Relaxed structures from a DFT study of Al(CH3)3 adsorbed on Al-terminated θ-CuAl2(001) precovered with 1.6 dmap per nm²

They can include metastable forms and reference structures, such as a clean host or a free molecule. Learned potentials proposed many of the starting structures, and made any amorphous part.

A slab (Al81C18Cu30H45N3O3), relaxed in rev-vdW-DF2 with the first 60 atoms held:
180
Lattice="13.5152 0 0 0 13.5152 0 0 0 30" pbc="T T F"
Al 2.275 0.068 6
Al 5.474 0.428 6
Al 13.447 2.275 6
Al 3.131 2.635 6
Al 7.681 2.771 6
Al 10.88 3.131 6
Al 5.338 4.978 6
Al 8.537 5.338 6
Al 13.087 5.474 6
Al 2.771 5.834 6
Al 10.744 7.681 6
Al 0.428 8.041 6
Al 4.978 8.177 6
Al 8.177 8.537 6
Al 2.635 10.384 6
Al 5.834 10.744 6
Al 10.384 10.88 6
Al 0.068 11.24 6
Al 8.041 13.087 6
Al 11.24 13.447 6
Cu 0 0 7.218
Cu 9.461 1.352 7.218
Cu 5.406 2.703 7.218
Cu 1.352 4.055 7.218
Cu 10.812 5.406 7.218
Cu 6.758 6.758 7.218
Cu 2.703 8.109 7.218
Cu 12.164 9.461 7.218
Cu 8.109 10.812 7.218
Cu 4.055 12.164 7.218
Al 3.987 0.924 8.435
Al 7.186 1.284 8.435
Al 11.736 1.419 8.435
Al 1.419 1.779 8.435
Al 9.393 3.627 8.435
Al 12.591 3.987 8.435
Al 3.627 4.122 8.435
Al 6.826 4.482 8.435
Al 1.284 6.33 8.435
Al 4.482 6.69 8.435
Al 9.033 6.826 8.435
Al 12.232 7.186 8.435
Al 6.69 9.033 8.435
Al 9.889 9.393 8.435
Al 0.924 9.529 8.435
Al 4.122 9.889 8.435
Al 12.096 11.736 8.435
Al 1.779 12.096 8.435
Al 6.33 12.232 8.435
Al 9.529 12.591 8.435
Cu 0 0 9.653
Cu 9.461 1.352 9.653
Cu 5.406 2.703 9.653
Cu 1.352 4.055 9.653
Cu 10.812 5.406 9.653
Cu 6.758 6.758 9.653
Cu 2.703 8.109 9.653
Cu 12.164 9.461 9.653
Cu 8.109 10.812 9.653
Cu 4.055 12.164 9.653
Al 2.293 0.138 10.735
Al 5.469 0.404 10.795
Al 13.395 2.285 10.761
Al 3.133 2.647 10.809
Al 7.713 2.808 10.76
Al 10.826 3.136 10.828
Al 5.277 4.992 10.761
Al 8.551 5.317 10.805
Al 13.099 5.525 10.768
Al 2.776 5.847 10.817
Al 10.734 7.701 10.781
Al 0.446 8.085 10.824
Al 4.994 8.197 10.781
Al 8.213 8.536 10.768
Al 2.623 10.375 10.802
Al 5.848 10.775 10.822
Al 10.388 10.883 10.802
Al 0.097 11.205 10.797
Al 8.005 13.084 10.779
Al 11.219 13.423 10.783
Cu 5.401 2.67 12.129
Cu 1.374 4.047 12.09
Cu 6.788 6.691 12.108
Cu 8.081 10.838 12.137
Cu 0.02 13.48 12.093
Cu 9.425 1.389 12.192
Cu 10.76 5.348 12.172
Cu 2.655 8.123 12.169
Cu 12.229 9.466 12.156
Cu 4.117 12.139 12.178
Al 7.099 1.074 12.857
Al 6.941 4.391 12.872
Al 1.785 11.998 12.854
Al 3.798 0.947 13.002
Al 11.791 1.401 13.018
Al 12.625 3.897 12.965
Al 1.218 6.28 13.044
Al 9.106 7.018 12.986
Al 12.245 7.125 12.971
Al 6.735 8.925 13.038
Al 4.239 9.774 12.981
Al 12.02 11.757 13.03
Al 9.581 12.578 13.035
Al 1.347 1.8 13.113
Al 3.65 4.158 13.103
Al 4.485 6.645 13.065
Al 9.938 9.483 13.129
Al 9.831 3.451 13.523
Al 0.774 9.1 13.505
Al 6.222 11.661 13.545
O 1.349 10.821 14.237
O 8.128 4.05 14.279
O 6.616 13.42 14.256
H 8.847 5.701 15.316
H 6.386 5.881 15.391
H 6.495 2.32 15.457
C 8.247 4.785 15.518
H 1.834 13.196 15.549
H 12.273 4.209 15.617
C 6.684 0.176 15.665
H 11.017 5.467 15.709
N 0.614 8.737 15.72
H 8.07 9.963 15.67
C 1.434 11.061 15.651
H 8.481 11.685 15.66
H 0.107 12.778 15.69
H 4.957 1.489 15.758
N 10.299 3.471 15.784
H 13.12 6.889 15.777
H 1.933 7.09 15.793
H 12.054 8.323 15.805
H 2.744 8.661 15.76
N 6.395 11.245 15.772
H 11.728 1.92 15.853
H 5.831 9.212 15.863
H 7.755 0.204 15.956
H 10.036 1.38 15.99
C 6.028 1.499 16.019
H 12.942 10.429 16.046
H 2.466 10.823 15.975
C 1.121 12.501 16.021
C 11.324 4.488 16.1
C 6.907 5.207 16.09
H 4.498 10.37 16.058
C 7.805 10.939 16.101
C 13 7.903 16.18
C 1.882 8.12 16.173
H 4.893 12.636 16.194
C 10.75 2.159 16.293
H 6.255 4.345 16.291
C 0.451 10.095 16.286
C 5.546 10.171 16.318
C 9.018 3.849 16.429
C 5.98 12.535 16.357
H 8.422 2.935 16.575
H 7.068 5.754 17.033
H 6.134 1.699 17.098
H 1.191 12.628 17.114
H 11.475 4.548 17.196
H 7.945 10.912 17.2
H 12.98 7.869 17.287
H 1.933 8.112 17.279
H 10.836 2.182 17.397
H 9.202 4.299 17.423
H 0.57 10.071 17.387
H 5.655 10.116 17.418
H 6.176 12.554 17.448
H 7.668 1.78 19.185
H 7.309 3.488 19.473
H 8.933 2.878 19.791
C 7.865 2.619 19.87
H 5.84 0.164 21.297
Al 7.324 2.257 21.725
C 6.01 0.857 22.134
H 5.033 1.306 22.382
H 8.565 4.25 22.854
H 6.3 0.26 23.014
C 8.09 3.316 23.19
H 8.868 2.733 23.714
H 7.339 3.573 23.953

A slab (Al81C18Cu30H45N3O3), relaxed in rev-vdW-DF2 with the first 60 atoms held:
180
Lattice="13.5152 0 0 0 13.5152 0 0 0 30" pbc="T T F"
Al 2.275 0.068 6
Al 5.474 0.428 6
Al 13.447 2.275 6
Al 3.131 2.635 6
Al 7.681 2.771 6
Al 10.88 3.131 6
Al 5.338 4.978 6
Al 8.537 5.338 6
Al 13.087 5.474 6
Al 2.771 5.834 6
Al 10.744 7.681 6
Al 0.428 8.041 6
Al 4.978 8.177 6
Al 8.177 8.537 6
Al 2.635 10.384 6
Al 5.834 10.744 6
Al 10.384 10.88 6
Al 0.068 11.24 6
Al 8.041 13.087 6
Al 11.24 13.447 6
Cu 0 0 7.218
Cu 9.461 1.352 7.218
Cu 5.406 2.703 7.218
Cu 1.352 4.055 7.218
Cu 10.812 5.406 7.218
Cu 6.758 6.758 7.218
Cu 2.703 8.109 7.218
Cu 12.164 9.461 7.218
Cu 8.109 10.812 7.218
Cu 4.055 12.164 7.218
Al 3.987 0.924 8.435
Al 7.186 1.284 8.435
Al 11.736 1.419 8.435
Al 1.419 1.779 8.435
Al 9.393 3.627 8.435
Al 12.591 3.987 8.435
Al 3.627 4.122 8.435
Al 6.826 4.482 8.435
Al 1.284 6.33 8.435
Al 4.482 6.69 8.435
Al 9.033 6.826 8.435
Al 12.232 7.186 8.435
Al 6.69 9.033 8.435
Al 9.889 9.393 8.435
Al 0.924 9.529 8.435
Al 4.122 9.889 8.435
Al 12.096 11.736 8.435
Al 1.779 12.096 8.435
Al 6.33 12.232 8.435
Al 9.529 12.591 8.435
Cu 0 0 9.653
Cu 9.461 1.352 9.653
Cu 5.406 2.703 9.653
Cu 1.352 4.055 9.653
Cu 10.812 5.406 9.653
Cu 6.758 6.758 9.653
Cu 2.703 8.109 9.653
Cu 12.164 9.461 9.653
Cu 8.109 10.812 9.653
Cu 4.055 12.164 9.653
Al 2.294 0.141 10.733
Al 5.469 0.403 10.795
Al 13.399 2.286 10.761
Al 3.135 2.652 10.811
Al 7.714 2.808 10.76
Al 10.829 3.135 10.823
Al 5.277 4.995 10.759
Al 8.551 5.317 10.804
Al 13.099 5.526 10.765
Al 2.774 5.85 10.819
Al 10.732 7.701 10.779
Al 0.444 8.087 10.824
Al 4.992 8.201 10.778
Al 8.209 8.537 10.772
Al 2.621 10.376 10.801
Al 5.848 10.779 10.823
Al 10.386 10.88 10.806
Al 0.095 11.205 10.797
Al 8.007 13.082 10.78
Al 11.217 13.422 10.783
Cu 5.4 2.671 12.13
Cu 1.379 4.049 12.093
Cu 6.789 6.691 12.108
Cu 8.079 10.835 12.139
Cu 0.02 13.483 12.092
Cu 9.425 1.388 12.192
Cu 10.76 5.346 12.169
Cu 2.646 8.126 12.171
Cu 12.228 9.469 12.155
Cu 4.116 12.14 12.178
Al 7.097 1.074 12.855
Al 6.941 4.392 12.873
Al 1.784 12 12.856
Al 3.797 0.948 13.003
Al 11.79 1.406 13.014
Al 12.629 3.901 12.966
Al 1.21 6.282 13.045
Al 9.107 7.015 12.985
Al 12.238 7.127 12.971
Al 6.719 8.925 13.035
Al 4.227 9.776 12.983
Al 12.02 11.762 13.028
Al 9.58 12.576 13.038
Al 1.344 1.801 13.117
Al 3.658 4.169 13.102
Al 4.487 6.66 13.069
Al 9.94 9.478 13.132
Al 9.829 3.454 13.519
Al 0.761 9.101 13.516
Al 6.213 11.661 13.547
O 1.35 10.825 14.241
O 8.126 4.048 14.284
O 6.617 13.422 14.254
H 8.842 5.7 15.321
H 6.382 5.876 15.394
H 6.539 2.324 15.457
C 8.244 4.783 15.522
H 12.272 4.221 15.618
H 1.826 13.206 15.556
C 6.692 0.177 15.662
H 11.012 5.475 15.712
N 0.604 8.747 15.723
H 8.032 9.948 15.668
C 1.422 11.07 15.654
H 8.464 11.666 15.662
H 0.097 12.79 15.68
H 4.987 1.519 15.755
H 11.733 1.929 15.843
N 10.301 3.477 15.788
H 13.115 6.896 15.785
H 1.933 7.108 15.796
H 12.046 8.327 15.812
H 2.735 8.685 15.777
N 6.374 11.25 15.771
H 7.764 0.19 15.95
H 5.781 9.226 15.869
H 10.043 1.385 15.99
C 6.058 1.51 16.017
H 12.928 10.439 16.043
H 2.452 10.834 15.989
C 1.107 12.511 16.02
C 11.323 4.497 16.103
C 6.903 5.204 16.093
H 4.464 10.404 16.059
C 7.779 10.926 16.101
C 12.993 7.911 16.186
C 1.874 8.136 16.182
H 4.889 12.661 16.191
C 10.757 2.165 16.291
H 6.251 4.341 16.292
C 0.436 10.106 16.287
C 5.509 10.191 16.32
C 9.019 3.849 16.433
C 5.975 12.546 16.355
H 8.426 2.932 16.576
H 7.062 5.75 17.037
H 6.165 1.706 17.097
H 1.167 12.637 17.114
H 11.475 4.558 17.199
H 7.916 10.896 17.2
H 12.976 7.879 17.294
H 1.92 8.126 17.288
H 10.85 2.185 17.394
H 9.202 4.303 17.425
H 0.553 10.085 17.388
H 5.617 10.141 17.42
H 6.172 12.562 17.446
H 2.236 10.825 19.353
H 1.572 9.252 19.799
H 3.328 9.54 19.876
C 2.343 9.991 20.07
Al 2.13 10.64 21.915
H 13.045 10.662 21.982
C 0.343 10.73 22.72
H 4.602 10.656 22.704
H 3.928 12.285 22.698
C 3.696 11.233 22.939
H 0.199 11.653 23.304
H 0.201 9.896 23.43
H 3.536 11.19 24.027

A slab (Al80C15Cu30H36N3O3), relaxed in rev-vdW-DF2 with the first 60 atoms held:
167
Lattice="13.5152 0 0 0 13.5152 0 0 0 27.5" pbc="T T F"
Al 2.275 0.068 6
Al 5.474 0.428 6
Al 13.447 2.275 6
Al 3.131 2.635 6
Al 7.681 2.771 6
Al 10.88 3.131 6
Al 5.338 4.978 6
Al 8.537 5.338 6
Al 13.087 5.474 6
Al 2.771 5.834 6
Al 10.744 7.681 6
Al 0.428 8.041 6
Al 4.978 8.177 6
Al 8.177 8.537 6
Al 2.635 10.384 6
Al 5.834 10.744 6
Al 10.384 10.88 6
Al 0.068 11.24 6
Al 8.041 13.087 6
Al 11.24 13.447 6
Cu 0 0 7.218
Cu 9.461 1.352 7.218
Cu 5.406 2.703 7.218
Cu 1.352 4.055 7.218
Cu 10.812 5.406 7.218
Cu 6.758 6.758 7.218
Cu 2.703 8.109 7.218
Cu 12.164 9.461 7.218
Cu 8.109 10.812 7.218
Cu 4.055 12.164 7.218
Al 3.987 0.924 8.435
Al 7.186 1.284 8.435
Al 11.736 1.419 8.435
Al 1.419 1.779 8.435
Al 9.393 3.627 8.435
Al 12.591 3.987 8.435
Al 3.627 4.122 8.435
Al 6.826 4.482 8.435
Al 1.284 6.33 8.435
Al 4.482 6.69 8.435
Al 9.033 6.826 8.435
Al 12.232 7.186 8.435
Al 6.69 9.033 8.435
Al 9.889 9.393 8.435
Al 0.924 9.529 8.435
Al 4.122 9.889 8.435
Al 12.096 11.736 8.435
Al 1.779 12.096 8.435
Al 6.33 12.232 8.435
Al 9.529 12.591 8.435
Cu 0 0 9.653
Cu 9.461 1.352 9.653
Cu 5.406 2.703 9.653
Cu 1.352 4.055 9.653
Cu 10.812 5.406 9.653
Cu 6.758 6.758 9.653
Cu 2.703 8.109 9.653
Cu 12.164 9.461 9.653
Cu 8.109 10.812 9.653
Cu 4.055 12.164 9.653
Al 2.293 0.137 10.735
Al 5.469 0.403 10.796
Al 13.397 2.285 10.762
Al 3.133 2.647 10.809
Al 7.714 2.809 10.76
Al 10.828 3.136 10.826
Al 5.277 4.993 10.76
Al 8.552 5.317 10.805
Al 13.099 5.526 10.767
Al 2.776 5.847 10.816
Al 10.734 7.701 10.78
Al 0.446 8.084 10.823
Al 4.995 8.198 10.78
Al 8.213 8.536 10.769
Al 2.623 10.376 10.801
Al 5.848 10.774 10.822
Al 10.389 10.884 10.801
Al 0.097 11.206 10.796
Al 8.005 13.084 10.778
Al 11.219 13.423 10.783
Cu 5.4 2.67 12.128
Cu 1.374 4.047 12.091
Cu 6.788 6.691 12.107
Cu 8.082 10.835 12.137
Cu 0.02 13.481 12.093
Cu 9.425 1.39 12.192
Cu 10.761 5.35 12.169
Cu 2.654 8.123 12.167
Cu 12.23 9.468 12.153
Cu 4.115 12.139 12.178
Al 7.099 1.074 12.854
Al 6.94 4.391 12.871
Al 1.782 11.995 12.856
Al 3.797 0.947 13.003
Al 11.789 1.399 13.021
Al 12.624 3.896 12.964
Al 1.216 6.281 13.04
Al 9.106 7.018 12.986
Al 12.242 7.129 12.974
Al 6.735 8.924 13.039
Al 4.239 9.774 12.981
Al 12.019 11.759 13.03
Al 9.58 12.579 13.034
Al 1.346 1.801 13.115
Al 3.651 4.161 13.103
Al 4.486 6.648 13.063
Al 9.945 9.48 13.125
Al 9.828 3.457 13.52
Al 0.768 9.095 13.508
Al 6.22 11.662 13.545
O 1.337 10.819 14.239
O 8.122 4.047 14.284
O 6.615 13.423 14.254
H 8.826 5.708 15.316
H 6.505 2.323 15.449
H 6.359 5.854 15.386
C 8.236 4.786 15.52
H 1.791 13.201 15.55
H 12.265 4.254 15.614
C 6.69 0.18 15.661
H 10.995 5.498 15.7
N 0.645 8.723 15.724
H 2.776 8.695 15.739
H 8.06 9.96 15.674
C 1.425 11.059 15.652
H 8.479 11.68 15.655
H 0.072 12.757 15.7
H 4.968 1.498 15.767
N 10.301 3.494 15.792
H 13.191 6.854 15.788
H 2.001 7.105 15.774
H 12.096 8.265 15.837
N 6.392 11.25 15.772
H 7.761 0.203 15.948
H 11.749 1.962 15.861
H 5.818 9.22 15.874
H 10.064 1.401 16.007
C 6.041 1.506 16.018
H 2.463 10.84 15.971
C 1.092 12.494 16.025
C 11.314 4.526 16.098
C 6.892 5.197 16.092
H 4.491 10.386 16.061
H 12.945 10.394 16.061
C 7.801 10.94 16.101
C 13.056 7.864 16.197
C 1.931 8.132 16.16
H 4.896 12.648 16.192
C 10.769 2.191 16.305
H 6.252 4.33 16.307
C 0.462 10.076 16.292
C 5.538 10.183 16.323
C 9.017 3.86 16.434
C 5.983 12.543 16.356
H 8.43 2.94 16.578
H 7.048 5.76 17.027
H 6.157 1.708 17.096
H 1.166 12.621 17.117
H 11.467 4.596 17.193
H 7.942 10.918 17.199
H 13.053 7.826 17.304
H 1.995 8.121 17.265
H 10.86 2.218 17.408
H 9.195 4.317 17.425
H 0.59 10.055 17.392
H 5.646 10.136 17.424
H 6.18 12.562 17.447
